Relaxed surfaces of Ta2SbO6F3 (I222)

Miller indices refer to the conventional cell with roughly a = 10.6 Å, b = 18.1 Å, c = 7.5 Å. A slab's termination, or an adsorbate's site, needn't be the most stable one. Unless it was free, the lattice is the bulk crystal's, which may come from another functional.

A (110) slab (24 F, 48 O, 8 Sb and 16 Ta atoms), relaxed in r2SCAN:
96
Lattice="7.4888 0 0 3.7444 10.5162 0 0 0 33.3199" pbc="T T F"
F 5.669 7.861 7.449
F 5.589 2.734 7.512
O 5.52 5.299 8.711
O 3.664 7.479 9.148
O 7.563 3.331 9.17
O 1.986 5.317 9.157
Ta 5.605 7.095 9.155
O 7.558 7.266 9.23
O 3.68 3.151 9.295
Sb 5.615 3.411 9.256
Ta 1.873 3.533 9.717
Ta 9.39 7.134 9.731
F 1.727 1.42 10.019
F 5.742 1.502 9.961
F 5.731 9.159 9.972
F 9.229 9.144 10.069
O 5.658 3.928 11.146
O 5.511 6.641 11.12
O 3.732 0.236 11.25
O 3.734 10.35 11.257
Sb 5.61 10.505 11.441
O 1.821 3.882 11.5
O 9.485 6.764 11.519
Ta 5.612 0.114 11.574
Ta 5.609 5.322 12.397
O 1.717 1.377 12.797
O 5.766 1.474 12.82
Sb 9.369 5.321 12.834
O 7.481 5.417 12.808
O 5.773 9.111 12.783
O 3.762 5.169 12.899
O 9.204 9.282 12.892
F 5.552 6.706 14.033
F 5.749 3.873 14.132
F 1.747 3.945 14.246
F 9.427 6.662 14.268
Ta 1.868 1.779 14.61
O 3.737 2.173 14.6
Ta 5.643 8.672 14.581
Sb 5.618 1.983 14.694
O 3.734 8.568 14.727
Ta 9.327 8.859 14.741
O 7.494 2.021 14.95
O 7.496 8.34 14.943
O 5.732 10.506 15.132
O 5.496 0.112 15.265
F 2.014 2.41 16.605
F 5.475 2.567 16.607
F 5.475 8.116 16.713
F 9.503 8.274 16.715
O 1.752 0.055 18.055
O 5.732 0.177 18.188
O 7.496 2.344 18.377
O 7.494 8.663 18.37
Ta 1.838 1.824 18.579
O 3.734 2.115 18.593
Sb 5.618 8.7 18.626
Ta 5.643 2.012 18.739
O 3.737 8.51 18.72
Ta 9.357 8.904 18.71
F 1.938 4.021 19.052
F 9.236 6.738 19.074
F 5.749 6.81 19.188
F 5.552 3.977 19.287
O 1.715 1.401 20.428
O 3.762 5.514 20.421
O 5.773 1.572 20.537
O 7.481 5.266 20.512
Sb 9.369 5.362 20.486
O 5.766 9.209 20.5
O 9.205 9.306 20.523
Ta 5.609 5.362 20.923
Ta 1.867 0.053 21.746
O 1.997 3.919 21.801
O 9.31 6.802 21.82
Sb 5.61 0.179 21.879
O 3.734 0.333 22.063
O 3.732 10.447 22.07
O 5.511 4.042 22.2
O 5.658 6.755 22.174
F 1.741 1.54 23.251
F 5.731 1.525 23.348
F 9.216 9.264 23.301
F 5.742 9.181 23.358
Ta 1.901 3.549 23.589
Ta 9.362 7.151 23.603
O 3.68 7.532 24.025
O 7.558 3.418 24.09
Sb 5.615 7.273 24.064
O 7.563 7.352 24.15
O 3.664 3.204 24.172
Ta 5.605 3.588 24.165
O 1.986 5.366 24.163
O 5.52 5.385 24.609
F 5.589 7.95 25.808
F 5.669 2.822 25.871

A (010) slab (24 F, 48 O, 8 Sb and 16 Ta atoms), relaxed in r2SCAN:
96
Lattice="7.4888 0 0 0 10.5995 0 0 0 32.9907" pbc="T T F"
F 1.762 2.786 7.418
F 5.727 7.813 7.418
O 1.783 5.285 8.823
O 5.705 5.314 8.823
O 3.79 3.298 9.036
O 3.698 7.302 9.036
Sb 1.871 3.372 9.195
Sb 5.618 7.228 9.195
O 7.443 3.182 9.304
O 0.045 7.417 9.304
Ta 5.601 3.588 9.511
Ta 1.888 7.012 9.511
F 1.981 1.473 9.85
F 5.508 9.127 9.85
F 5.509 1.507 9.875
F 1.98 9.092 9.875
O 0 0 10.845
O 1.993 3.863 11.148
O 5.496 6.736 11.148
O 3.744 0 11.191
O 5.47 4 11.282
O 2.019 6.599 11.282
Ta 5.65 0.077 11.363
Ta 1.838 10.522 11.363
Ta 1.899 5.102 12.502
Ta 5.59 5.497 12.502
O 5.774 1.435 12.632
O 1.714 9.164 12.632
O 1.716 1.293 12.688
O 0 5.3 12.668
O 5.772 9.307 12.688
O 3.744 5.3 12.984
F 1.751 3.789 14.026
F 5.738 6.811 14.026
F 5.738 3.857 14.068
F 1.751 6.743 14.068
Ta 1.871 1.712 14.512
Sb 5.619 1.924 14.509
O 3.737 2.125 14.453
O 3.752 8.475 14.453
Sb 1.869 8.676 14.509
Ta 5.618 8.888 14.512
O 0 1.963 14.814
O 0 8.636 14.814
O 5.488 0.053 15.053
O 2.001 10.547 15.053
F 2.035 2.437 16.537
F 5.454 2.437 16.454
F 2.035 8.162 16.454
F 5.454 8.162 16.537
O 2.001 0.053 17.937
O 5.488 10.547 17.937
O 0 1.963 18.177
O 0 8.636 18.177
Ta 5.618 1.712 18.479
Sb 1.869 1.924 18.481
O 3.752 2.125 18.538
O 3.737 8.475 18.538
Sb 5.619 8.676 18.481
Ta 1.871 8.888 18.479
F 1.751 3.857 18.922
F 5.738 6.743 18.922
F 5.738 3.789 18.965
F 1.751 6.811 18.965
O 3.744 5.3 20.007
O 5.772 1.293 20.302
O 0 5.3 20.323
O 1.716 9.307 20.302
O 1.714 1.435 20.358
O 5.774 9.164 20.358
Ta 5.59 5.102 20.489
Ta 1.899 5.497 20.489
Ta 1.838 0.077 21.627
Ta 5.65 10.522 21.627
O 2.019 4 21.709
O 5.47 6.599 21.709
O 3.744 0 21.799
O 5.496 3.863 21.843
O 1.993 6.736 21.843
O 0 0 22.146
F 1.98 1.507 23.115
F 5.508 1.473 23.141
F 1.981 9.127 23.141
F 5.509 9.092 23.115
Ta 1.888 3.588 23.48
Ta 5.601 7.012 23.48
O 0.045 3.182 23.687
O 7.443 7.417 23.687
Sb 5.618 3.372 23.795
Sb 1.871 7.228 23.795
O 3.698 3.298 23.954
O 3.79 7.302 23.954
O 1.783 5.314 24.167
O 5.705 5.285 24.167
F 5.727 2.786 25.572
F 1.762 7.813 25.572

A (011) slab (24 F, 48 O, 8 Sb and 16 Ta atoms), relaxed in r2SCAN with the first 50 atoms held:
96
Lattice="10.5995 0 0 -5.2997 9.8247 0 0 0 30.7885" pbc="T T F"
F -2.426 7.579 12.007
F 2.426 7.649 12.036
O 5.3 3.82 12.284
O 0.018 8.967 12.544
F 9.127 0.148 12.639
Ta -1.751 9.54 12.613
Sb 1.883 9.504 12.601
F 1.496 0.183 12.657
O -2.133 5.055 12.794
O 2.133 5.056 12.792
O 3.997 1.461 13.144
O 6.73 1.494 13.155
Ta 0.084 1.504 13.396
Ta 5.384 2.612 13.77
O 1.43 2.623 14.011
O -1.303 2.656 14.021
O -2.133 8.887 14.371
O 2.133 8.886 14.374
F 6.796 3.933 14.509
F 3.827 3.968 14.527
Ta -1.751 4.401 14.552
Sb 1.883 4.437 14.564
O 0.018 4.974 14.621
O 0 0.296 14.882
F 2.426 6.292 15.13
F -2.426 6.362 15.158
O 5.3 2.017 15.591
O -0.018 7.656 15.727
Sb -1.883 8.076 16.064
Ta 1.751 8.11 16.081
O -1.939 4.006 16.415
O 1.939 4.009 16.408
F -3.827 8.435 16.368
F 3.804 8.473 16.38
Ta 10.515 0.107 16.787
O 1.303 9.723 16.935
O -1.43 9.754 16.95
O 9.17 1.333 17.139
O 1.303 1.364 17.155
Ta 5.216 1.156 17.303
F 3.804 2.614 17.709
F 6.772 2.652 17.721
O -1.939 7.081 17.674
O 1.939 7.078 17.682
Ta 1.751 2.977 18.008
Sb 8.716 3.011 18.025
O -0.018 3.432 18.362
O 5.3 9.07 18.498
F -2.426 4.725 18.931
F 2.426 4.795 18.96
F 7.773 0.323 7.639
F 0.658 2.346 8.336
O 5.337 0.64 8.801
O 6.732 3.085 9.038
Sb 3.46 1.191 9.095
Ta 7.076 1.055 9.2
F 9.043 1.677 9.342
O 1.932 6.869 9.532
F -1.939 6.979 9.512
O 4.131 2.902 9.791
Ta -0.068 3.028 9.943
O -1.418 4.269 10.04
O 1.343 4.169 10.203
O 6.834 2.659 10.473
Ta 5.386 4.165 10.497
F 3.948 5.465 10.588
O 6.763 5.458 10.563
O 7.312 0.008 10.716
O 3.365 0.249 10.782
Sb -1.976 5.87 11.04
Ta 1.685 5.942 10.982
O -0.12 6.266 11.382
O 0.034 2.053 11.52
O 5.287 1.018 19.25
O 0.097 6.099 19.489
Ta -1.705 6.581 19.648
Sb 1.942 6.625 19.584
O 2.074 2.098 19.699
F 6.614 7.079 19.719
O 8.367 2.402 19.816
O 3.832 7.067 19.891
O -1.333 8.482 20.039
Ta 5.206 8.339 20.162
O 1.393 8.366 20.299
O 3.706 9.735 20.293
Ta 0.031 9.566 20.597
O -4.133 9.462 21.058
F 2.01 5.84 21.305
O -2.112 6.072 21.263
Ta 8.768 1.565 21.43
F 6.811 0.894 21.542
Sb 1.824 1.433 21.508
O -0.07 2.034 21.595
O 3.833 9.358 21.73
F 4.468 0.181 22.224
F 8.205 2.461 22.964

A (011) slab (36 F, 72 O, 12 Sb and 24 Ta atoms), relaxed in r2SCAN with the first 48 atoms held:
144
Lattice="10.5995 0 0 -5.2997 9.8247 0 0 0 37.7121" pbc="T T F"
O 5.3 2.017 15.591
O -0.018 7.656 15.727
Sb -1.883 8.076 16.064
Ta 1.751 8.11 16.081
O -1.939 4.006 16.415
O 1.939 4.009 16.408
F -3.827 8.435 16.368
F 3.804 8.473 16.38
Ta 10.515 0.107 16.787
O 1.303 9.723 16.935
O -1.43 9.754 16.95
O 9.17 1.333 17.139
O 1.303 1.364 17.155
Ta 5.216 1.156 17.303
F 3.804 2.614 17.709
F 6.772 2.652 17.721
O -1.939 7.081 17.674
O 1.939 7.078 17.682
Ta 1.751 2.977 18.008
Sb 8.716 3.011 18.025
O -0.018 3.432 18.362
O 5.3 9.07 18.498
F -2.426 4.725 18.931
F 2.426 4.795 18.96
O 5.3 0.966 19.208
O 0.018 6.113 19.468
Sb 1.883 6.65 19.525
Ta -1.751 6.686 19.537
F 3.827 7.119 19.562
F -3.804 7.154 19.58
O 2.133 2.201 19.716
O 8.467 2.201 19.718
O -1.303 8.431 20.068
O 1.43 8.464 20.078
Ta 5.384 8.475 20.32
Ta 0.084 9.583 20.693
O -3.87 9.593 20.934
O 3.997 9.626 20.945
O -2.133 6.032 21.295
O 2.133 6.032 21.297
F 6.796 1.079 21.432
F 3.827 1.114 21.451
Ta 8.848 1.547 21.476
Sb 1.883 1.583 21.488
O 0.018 2.12 21.545
O 5.3 7.267 21.805
F 2.426 3.438 22.053
F 8.174 3.508 22.082
F 7.763 0.396 7.661
F 0.68 2.33 8.389
O 5.335 0.656 8.859
Sb 3.466 1.248 9.088
O 6.721 3.097 9.109
Ta 7.077 1.08 9.249
F 9.045 1.707 9.399
F -1.919 6.983 9.496
O 1.912 6.982 9.612
O 4.111 2.954 9.807
Ta -0.059 3.048 9.975
O -1.426 4.281 10.063
O 1.331 4.241 10.186
O 6.79 2.667 10.548
Ta 5.356 4.192 10.575
F 3.92 5.511 10.598
O 6.741 5.486 10.583
O 2.043 9.806 10.722
O 3.312 0.329 10.79
Sb -1.993 5.888 11.029
Ta 1.675 5.979 11.006
O -0.136 6.278 11.43
O 0.092 2.091 11.542
F -2.483 7.651 11.948
F 2.414 7.647 12.187
O 5.204 3.883 12.355
O 0.004 9.01 12.468
F 9.111 0.194 12.629
Ta -1.779 9.544 12.583
Sb 1.874 9.505 12.613
F 1.465 0.164 12.677
O 2.215 5.044 12.796
O -2.169 5.063 12.773
O 6.69 1.512 13.081
O 3.967 1.46 13.203
Ta 0.084 1.506 13.436
Ta 5.347 2.585 13.812
O -1.308 2.666 13.978
O 1.416 2.609 14.05
O -2.112 8.877 14.361
O 2.105 8.977 14.409
F 6.79 3.906 14.493
Ta -1.758 4.428 14.528
Sb 1.905 4.463 14.537
F 3.867 3.94 14.601
O 0.011 4.967 14.616
O -0.011 0.289 14.878
F 2.433 6.335 15.155
F -2.44 6.36 15.16
O 0.012 9.031 22.53
O -0.012 4.797 22.735
Sb -1.913 5.219 23.024
Ta 1.761 5.25 23.037
F 6.71 5.639 23.149
O 8.689 1.046 23.306
O 1.93 1.135 23.333
F 3.814 5.687 23.291
Ta 5.253 7.105 23.672
O -1.438 6.969 23.807
O 1.293 6.897 23.858
O -3.998 8.363 24.059
Ta -0.088 8.143 24.191
O 3.895 8.252 24.286
O 2.082 4.342 24.679
O -2.112 4.358 24.653
F -1.477 9.598 24.685
F 1.494 9.581 24.718
Ta 1.763 0.141 24.974
Sb 8.725 0.19 24.985
O -0.012 0.579 25.34
O 5.494 6.058 25.303
F 8.119 1.957 25.641
F 2.495 1.906 25.859
O 0.138 3.303 26.246
O -0.054 7.897 26.162
Sb 1.992 3.773 26.53
Ta -1.67 3.698 26.581
O -3.213 9.065 26.634
F 6.678 4.17 26.84
O 3.08 9.548 26.822
O 3.872 4.215 26.859
Ta 5.261 5.502 27.01
O -1.317 5.546 27.128
O 3.797 6.97 27.067
O 1.425 5.484 27.29
Ta 0.057 6.695 27.552
O 6.495 6.62 27.946
O 8.671 2.931 28.116
F 1.973 2.896 28.2
Ta 3.507 8.559 28.336
F 1.551 7.884 28.403
Sb -3.452 8.396 28.445
O 3.867 6.537 28.502
O 5.269 9.022 28.533
F -0.77 7.22 29.174
F 2.958 9.318 29.947

A (100) slab (24 F, 48 O, 8 Sb and 16 Ta atoms), relaxed in r2SCAN:
96
Lattice="7.4888 0 0 0 18.1664 0 0 0 27.8537" pbc="T T F"
F 5.612 2.372 7.335
F 1.877 15.795 7.335
F 5.627 0.068 8.853
F 1.861 18.099 8.853
O 0.068 1.935 9.081
O 3.676 1.915 9.087
O 7.42 16.231 9.081
O 3.813 16.251 9.087
Sb 5.616 2.082 9.182
Sb 1.873 16.084 9.182
Ta 1.871 1.896 9.66
O 5.606 3.993 9.655
O 1.882 14.174 9.655
Ta 5.618 16.271 9.66
F 5.637 6.839 9.859
F 1.852 11.328 9.859
O 1.881 3.725 10.095
O 5.608 14.442 10.095
Ta 5.612 5.317 10.946
Ta 1.877 12.849 10.946
O 5.622 1.585 11.078
O 3.658 5.558 11.123
O 3.831 12.608 11.123
O 1.867 16.581 11.078
O 0.072 5.501 11.157
O 7.417 12.665 11.157
O 1.865 1.297 11.375
O 5.624 16.869 11.375
Ta 1.881 5.012 11.498
Ta 5.608 13.154 11.498
O 5.563 3.945 12.42
O 1.925 14.221 12.42
F 5.62 6.773 12.667
F 1.869 11.393 12.667
O 1.933 3.774 12.844
O 5.556 14.392 12.844
Ta 5.61 2.16 12.86
F 1.859 6.479 12.914
F 5.63 11.688 12.914
Ta 1.879 16.007 12.86
O 7.469 1.921 13.241
O 0.02 16.245 13.241
O 3.77 1.803 13.258
Sb 1.876 1.866 13.263
Sb 5.613 16.301 13.263
O 3.719 16.363 13.258
F 5.679 0.026 13.738
F 1.81 18.141 13.738
F 1.935 9.057 14.116
F 5.554 9.109 14.116
O 3.724 7.162 14.613
Sb 5.62 7.218 14.591
O 0.026 7.28 14.595
Sb 1.869 10.949 14.591
O 7.463 10.886 14.595
O 3.764 11.005 14.613
F 5.603 2.605 14.939
F 1.886 15.562 14.939
O 5.677 5.309 15.009
Ta 1.866 6.924 14.994
Ta 5.623 11.243 14.994
O 1.811 12.857 15.009
F 1.875 2.31 15.186
F 5.614 15.856 15.186
O 1.819 5.138 15.433
O 5.67 13.028 15.433
Ta 5.625 4.071 16.355
Ta 1.864 14.095 16.355
O 5.609 7.786 16.478
O 1.879 10.38 16.478
O 7.402 3.525 16.731
O 3.817 3.582 16.697
O 0.087 14.642 16.731
O 3.672 14.584 16.697
O 1.877 7.498 16.776
O 5.612 10.669 16.776
Ta 1.867 3.766 16.908
Ta 5.621 14.401 16.908
O 5.625 5.358 17.758
O 1.864 12.808 17.758
F 1.892 2.244 17.995
F 5.596 15.922 17.995
O 1.862 5.091 18.198
Ta 5.615 7.188 18.194
Ta 1.874 10.979 18.194
O 5.627 13.076 18.198
Sb 1.871 7.001 18.671
Sb 5.617 11.166 18.671
O 3.813 7.148 18.772
O 7.42 7.168 18.767
O 0.068 10.998 18.767
O 3.676 11.018 18.772
F 1.883 9.015 19
F 5.606 9.151 19
F 1.867 6.711 20.519
F 5.621 11.455 20.519

A (130) slab (24 F, 48 O, 8 Sb and 16 Ta atoms), relaxed in r2SCAN:
96
Lattice="7.4888 0 0 3.7444 18.3109 0 0 0 27.8945" pbc="T T F"
F 1.82 2.361 7.405
F 5.654 15.906 7.373
F 1.893 0.038 8.892
F 5.588 0.12 8.986
O 3.671 16.455 9.044
O 3.797 1.997 9.114
O 7.56 16.423 9.136
O 7.429 1.935 9.202
Sb 1.87 2.004 9.244
Ta 5.608 16.156 9.227
Ta 5.604 2.156 9.651
Ta 9.374 16.516 9.668
O 1.85 3.874 9.839
O 5.583 14.384 9.768
O 5.628 3.991 9.925
F 5.684 6.869 9.977
F 5.569 11.553 10.012
O 9.406 14.646 10.072
O 3.681 5.599 11.138
O 7.571 12.871 11.149
O 1.922 1.5 11.188
Sb 5.608 5.468 11.218
Sb 5.624 13.009 11.187
O 5.566 16.739 11.162
Ta 1.881 5.028 11.284
O 7.541 5.522 11.28
O 3.678 12.896 11.295
O 5.549 1.619 11.392
O 9.425 17.09 11.404
Ta 9.355 13.403 11.459
O 1.968 3.81 12.634
O 5.691 14.416 12.555
O 5.529 4.057 12.653
F 1.905 6.631 12.723
F 5.576 6.76 12.743
F 9.304 11.622 12.714
F 5.679 11.773 12.762
O 9.28 14.607 12.822
Ta 5.618 16.233 12.934
Ta 1.884 1.898 12.988
Ta 5.598 2.305 13.202
O 7.482 1.999 13.304
Sb 9.361 16.525 13.269
O 7.474 16.588 13.291
O 3.747 1.871 13.43
O 3.754 16.399 13.363
F 5.529 18.304 13.576
F 5.696 0.09 13.842
F 1.952 9.209 14.052
F 5.529 9.306 14.318
O 7.491 7.428 14.465
O 3.754 11.211 14.532
O 3.737 7.3 14.59
O 7.474 11.022 14.604
Sb 9.361 11.085 14.625
Ta 1.854 6.994 14.692
Ta 5.628 7.402 14.907
Ta 5.618 11.377 14.96
O 9.28 13.004 15.073
F 5.679 15.837 15.133
F 1.832 2.539 15.151
F 5.649 2.669 15.171
O 1.785 5.242 15.241
F 9.304 15.989 15.18
O 5.712 5.49 15.261
O 5.691 13.194 15.339
Ta 9.355 14.207 16.436
O 1.805 7.681 16.502
O 9.425 10.52 16.49
O 3.796 3.777 16.615
Ta 5.626 4.272 16.61
O 3.678 14.714 16.599
Sb 1.864 3.831 16.677
O 5.666 7.799 16.706
O 5.566 10.871 16.733
Sb 5.624 14.602 16.708
O 7.571 14.739 16.745
O 7.425 3.7 16.756
O 9.406 12.964 17.823
F 1.939 2.43 17.918
F 5.569 16.057 17.882
O 1.884 5.308 17.97
O 5.594 5.425 18.056
O 5.583 13.226 18.127
Ta 1.86 7.143 18.243
Ta 9.374 11.094 18.226
Sb 5.615 7.296 18.651
O 3.685 7.365 18.693
Ta 5.608 11.455 18.667
O 7.542 7.303 18.781
O 7.56 11.187 18.759
F 9.332 9.179 18.909
O 3.671 11.155 18.851
F 5.638 9.261 19.002
F 5.565 6.938 20.49
F 5.654 11.704 20.522

A (010) slab (24 F, 48 O, 8 Sb and 16 Ta atoms), relaxed in r2SCAN:
96
Lattice="7.4888 0 0 0 10.5995 0 0 0 33.142" pbc="T T F"
F 1.802 7.806 7.42
F 1.812 2.74 7.454
O 1.786 5.283 8.706
O 5.721 5.316 9.019
O 3.833 7.293 9.038
O 3.81 3.32 9.111
Ta 1.872 7.084 9.145
Sb 1.868 3.385 9.21
O 7.424 3.175 9.286
O 7.417 7.435 9.266
Sb 5.604 7.134 9.637
Ta 5.605 3.554 9.655
F 1.978 1.469 9.874
F 1.978 9.085 9.893
F 5.501 1.513 10.013
F 5.498 9.09 9.989
O 7.463 10.592 10.911
O 1.937 3.883 11.119
O 1.968 6.602 11.092
O 3.756 10.586 11.269
O 5.513 3.978 11.433
Ta 1.837 10.505 11.368
Ta 5.652 0.074 11.508
O 5.476 6.756 11.49
Ta 1.879 5.259 12.37
O 1.714 1.294 12.687
O 1.701 9.173 12.657
O 5.778 1.43 12.771
O 0.003 5.329 12.768
Ta 5.581 5.385 12.772
O 5.787 9.3 12.812
O 3.695 5.292 13.017
F 1.759 3.759 13.922
F 1.775 6.805 14.036
F 5.713 3.871 14.241
F 5.695 6.74 14.259
Ta 1.863 1.777 14.485
O 3.75 2.11 14.532
O 3.752 8.507 14.514
Sb 1.868 8.72 14.539
Ta 5.621 8.86 14.638
Sb 5.62 1.881 14.664
O 0 1.996 14.893
O 0.006 8.605 14.885
O 1.968 10.591 15.05
O 5.512 0.021 15.203
F 2.047 8.181 16.492
F 2.039 2.444 16.573
F 5.449 2.444 16.569
F 5.441 8.181 16.65
O 1.977 0.021 17.939
O 5.52 10.591 18.092
O 0 1.996 18.249
O 7.483 8.605 18.257
Sb 1.869 1.881 18.478
Ta 1.868 8.86 18.504
O 3.739 2.11 18.61
O 3.737 8.507 18.628
Sb 5.621 8.72 18.603
Ta 5.625 1.777 18.657
F 1.776 3.871 18.902
F 1.794 6.74 18.883
F 5.713 6.805 19.106
F 5.73 3.759 19.22
O 3.794 5.292 20.126
O 1.701 9.3 20.33
O 1.711 1.43 20.371
O 7.486 5.329 20.374
Ta 1.907 5.385 20.37
O 5.775 1.294 20.455
O 5.787 9.173 20.485
Ta 5.609 5.259 20.772
Ta 1.837 0.074 21.634
O 1.976 3.978 21.709
O 2.013 6.756 21.652
Ta 5.652 10.505 21.774
O 3.733 10.586 21.873
O 5.552 3.883 22.023
O 5.521 6.602 22.05
O 0.026 10.592 22.231
F 1.988 1.513 23.129
F 1.99 9.09 23.153
F 5.511 9.085 23.249
F 5.511 1.469 23.268
Ta 1.884 3.554 23.487
Sb 1.885 7.134 23.505
O 0.065 3.175 23.856
Sb 5.621 3.385 23.932
O 0.072 7.435 23.876
O 3.679 3.32 24.031
Ta 5.617 7.084 23.997
O 1.768 5.316 24.124
O 3.656 7.293 24.104
O 5.703 5.283 24.436
F 5.677 2.74 25.688
F 5.687 7.806 25.722

A (011) slab (24 F, 48 O, 8 Sb and 16 Ta atoms), relaxed in r2SCAN with the first 41 atoms held:
96
Lattice="10.5995 0 0 -5.2997 9.8247 0 0 0 28.776" pbc="T T F"
F -3.827 8.435 11.811
F 3.804 8.473 11.823
O -1.939 4.006 11.858
O 1.939 4.009 11.85
Ta 10.515 0.107 12.229
O 1.303 9.723 12.378
O -1.43 9.754 12.393
O 9.17 1.333 12.582
O 1.303 1.364 12.597
Ta 5.216 1.156 12.745
O -1.939 7.081 13.117
O 1.939 7.078 13.124
F 3.804 2.614 13.152
F 6.772 2.652 13.164
Ta 1.751 2.977 13.451
Sb 8.716 3.011 13.468
O -0.018 3.432 13.805
O 5.3 9.07 13.941
F -2.426 4.725 14.374
F 2.426 4.795 14.402
O 5.3 0.966 14.65
O 0.018 6.113 14.911
Sb 1.883 6.65 14.968
Ta -1.751 6.686 14.98
F 3.827 7.119 15.005
F -3.804 7.154 15.023
O 2.133 2.201 15.158
O 8.467 2.201 15.161
O -1.303 8.431 15.511
O 1.43 8.464 15.521
Ta 5.384 8.475 15.763
Ta 0.084 9.583 16.136
O -3.87 9.593 16.377
O 3.997 9.626 16.388
O -2.133 6.032 16.738
O 2.133 6.032 16.74
F 3.827 1.114 16.893
F 6.796 1.079 16.875
Ta 8.848 1.547 16.919
Sb 1.883 1.583 16.931
O 0.018 2.12 16.988
F -2.311 8.776 6.436
F 9.799 0.944 7.362
O 5.416 3.672 7.809
Sb 1.914 9.216 7.942
F 1.594 0.392 8.002
O -0.016 8.74 7.978
Ta -1.74 9.389 8.105
O 4.048 1.311 8.335
O -2.162 5.241 8.334
O 6.831 1.253 8.377
O 0.845 5.358 8.724
Ta 0.134 1.516 8.9
Ta 5.51 2.424 9.027
O -1.173 2.746 9.329
O 1.555 2.7 9.312
F 3.796 4.175 9.692
O -2.25 8.756 9.779
O 2.195 8.782 9.801
Ta -1.913 4.469 9.867
F 6.866 3.662 10.002
Sb 1.954 4.436 10.048
O 0.032 5.12 10.031
O -0.036 0.303 10.256
F 2.506 6.267 10.597
F -2.484 6.35 10.707
O 5.196 1.944 10.999
O -0.028 7.685 11.13
Sb -1.881 8.068 11.533
Ta 1.745 8.119 11.535
O 5.32 7.374 17.296
F 2.432 3.442 17.395
F 8.097 3.49 17.406
O 0.068 9.01 18.008
O -0.082 4.738 18.142
Sb -1.996 5.173 18.44
Ta 1.738 5.149 18.54
F 6.689 5.573 18.7
F 3.714 5.731 18.736
O 8.62 1.15 18.765
O 2.029 1.272 18.802
Ta 5.126 7.118 19.303
O 1.214 6.817 19.363
O -1.545 6.861 19.356
Ta -0.152 8.052 19.571
O -4.038 8.403 19.728
O 3.829 8.395 19.781
O 1.917 4.082 19.949
O -1.842 4.072 19.952
F -1.592 9.436 20.108
Ta 1.716 0.247 20.325
Sb 8.689 0.359 20.518
O -0.006 0.782 20.745
O 5.311 6.176 20.809
F 0.611 8.732 21.157
F 2.378 0.532 22.048

A (011) slab (24 F, 48 O, 8 Sb and 16 Ta atoms), relaxed in r2SCAN with the first 41 atoms held:
96
Lattice="10.5995 0 0 -5.2997 9.8247 0 0 0 28.776" pbc="T T F"
F -3.827 8.435 11.811
F 3.804 8.473 11.823
O -1.939 4.006 11.858
O 1.939 4.009 11.85
Ta 10.515 0.107 12.229
O 1.303 9.723 12.378
O -1.43 9.754 12.393
O 9.17 1.333 12.582
O 1.303 1.364 12.597
Ta 5.216 1.156 12.745
O -1.939 7.081 13.117
O 1.939 7.078 13.124
F 3.804 2.614 13.152
F 6.772 2.652 13.164
Ta 1.751 2.977 13.451
Sb 8.716 3.011 13.468
O -0.018 3.432 13.805
O 5.3 9.07 13.941
F -2.426 4.725 14.374
F 2.426 4.795 14.402
O 5.3 0.966 14.65
O 0.018 6.113 14.911
Sb 1.883 6.65 14.968
Ta -1.751 6.686 14.98
F 3.827 7.119 15.005
F -3.804 7.154 15.023
O 2.133 2.201 15.158
O 8.467 2.201 15.161
O -1.303 8.431 15.511
O 1.43 8.464 15.521
Ta 5.384 8.475 15.763
Ta 0.084 9.583 16.136
O -3.87 9.593 16.377
O 3.997 9.626 16.388
O -2.133 6.032 16.738
O 2.133 6.032 16.74
F 3.827 1.114 16.893
F 6.796 1.079 16.875
Ta 8.848 1.547 16.919
Sb 1.883 1.583 16.931
O 0.018 2.12 16.988
F -2.312 8.773 6.439
F 9.798 0.946 7.363
O 5.42 3.676 7.81
Sb 1.914 9.218 7.944
F 1.593 0.394 8.001
O -0.016 8.743 7.979
Ta -1.74 9.391 8.106
O 4.048 1.315 8.334
O -2.166 5.233 8.33
O 6.83 1.255 8.382
O 0.844 5.359 8.724
Ta 0.132 1.517 8.901
Ta 5.509 2.425 9.029
O -1.175 2.744 9.333
O 1.553 2.701 9.311
F 3.794 4.174 9.688
O -2.249 8.757 9.779
O 2.196 8.781 9.801
Ta -1.914 4.468 9.867
F 6.863 3.665 10.006
Sb 1.953 4.437 10.048
O 0.03 5.12 10.029
O -0.035 0.302 10.255
F 2.507 6.266 10.596
F -2.482 6.35 10.703
O 5.195 1.945 10.998
O -0.028 7.686 11.129
Sb -1.881 8.068 11.534
Ta 1.745 8.119 11.536
O 5.309 7.375 17.292
F 2.433 3.44 17.39
F 8.096 3.486 17.406
O 0.064 9.002 18.005
O -0.089 4.753 18.122
Sb -1.994 5.168 18.442
Ta 1.725 5.151 18.528
F 6.683 5.599 18.681
F 3.712 5.727 18.74
O 8.621 1.155 18.766
O 2.026 1.268 18.802
Ta 5.125 7.105 19.3
O -1.542 6.849 19.374
O 1.215 6.816 19.366
Ta -0.153 8.048 19.573
O -4.041 8.395 19.726
O 3.83 8.391 19.767
O 1.91 4.075 19.935
O -1.943 4.071 19.967
F -1.595 9.433 20.103
Ta 1.712 0.239 20.323
Sb 8.687 0.348 20.514
O -0.009 0.775 20.744
O 5.307 6.175 20.817
F 0.607 8.73 21.159
F 2.373 0.516 22.048
